Relaxed crystal structures

Rb2NaBiBr6 (Fm-3m), relaxed in r2SCAN+rVV10:
{"group": "Fm-3m", "cell": {"a": 11.27}, "sites": [["Rb", "8c", 0.25, 0.25, 0.25], ["Na", "4a", 0, 0, 0], ["Bi", "4b", 0.5, 0.5, 0.5], ["Br", "24e", 0.2494, 0, 0]]}

Rb2AgBiF6 (Fm-3m), relaxed in r2SCAN+rVV10:
{"group": "Fm-3m", "cell": {"a": 9.193}, "sites": [["Rb", "8c", 0.25, 0.25, 0.25], ["Ag", "4a", 0, 0, 0], ["Bi", "4b", 0.5, 0.5, 0.5], ["F", "24e", 0.2567, 0, 0]]}

Ra2BiAcO6 (Fm-3m), relaxed in r2SCAN+rVV10:
{"group": "Fm-3m", "cell": {"a": 8.998}, "sites": [["Ra", "8c", 0.25, 0.25, 0.25], ["Ac", "4a", 0, 0, 0], ["Bi", "4b", 0.5, 0.5, 0.5], ["O", "24e", 0.2669, 0, 0]]}

Rb2BiPaO6 (Fm-3m), relaxed in r2SCAN+rVV10:
{"group": "Fm-3m", "cell": {"a": 8.56}, "sites": [["Rb", "8c", 0.25, 0.25, 0.25], ["Pa", "4a", 0, 0, 0], ["Bi", "4b", 0.5, 0.5, 0.5], ["O", "24e", 0.2525, 0, 0]]}

Rb2KBiBr6 (Fm-3m), relaxed in r2SCAN+rVV10:
{"group": "Fm-3m", "cell": {"a": 11.724}, "sites": [["Rb", "8c", 0.25, 0.25, 0.25], ["K", "4a", 0, 0, 0], ["Bi", "4b", 0.5, 0.5, 0.5], ["Br", "24e", 0.2589, 0, 0]]}

Rb2AgBiCl6 (Fm-3m), relaxed in r2SCAN+rVV10:
{"group": "Fm-3m", "cell": {"a": 10.655}, "sites": [["Rb", "8c", 0.25, 0.25, 0.25], ["Ag", "4a", 0, 0, 0], ["Bi", "4b", 0.5, 0.5, 0.5], ["Cl", "24e", 0.248, 0, 0]]}

NaTl2BiCl6 (Fm-3m), relaxed in r2SCAN+rVV10:
{"group": "Fm-3m", "cell": {"a": 10.588}, "sites": [["Tl", "8c", 0.25, 0.25, 0.25], ["Na", "4a", 0, 0, 0], ["Bi", "4b", 0.5, 0.5, 0.5], ["Cl", "24e", 0.248, 0, 0]]}

NaAg2BiF6 (Fm-3m), relaxed in r2SCAN+rVV10:
{"group": "Fm-3m", "cell": {"a": 8.63}, "sites": [["Ag", "8c", 0.25, 0.25, 0.25], ["Na", "4a", 0, 0, 0], ["Bi", "4b", 0.5, 0.5, 0.5], ["F", "24e", 0.2446, 0, 0]]}

Rb2TlBiF6 (Fm-3m), relaxed in r2SCAN+rVV10:
{"group": "Fm-3m", "cell": {"a": 9.638}, "sites": [["Rb", "8c", 0.25, 0.25, 0.25], ["Tl", "4a", 0, 0, 0], ["Bi", "4b", 0.5, 0.5, 0.5], ["F", "24e", 0.2676, 0, 0]]}
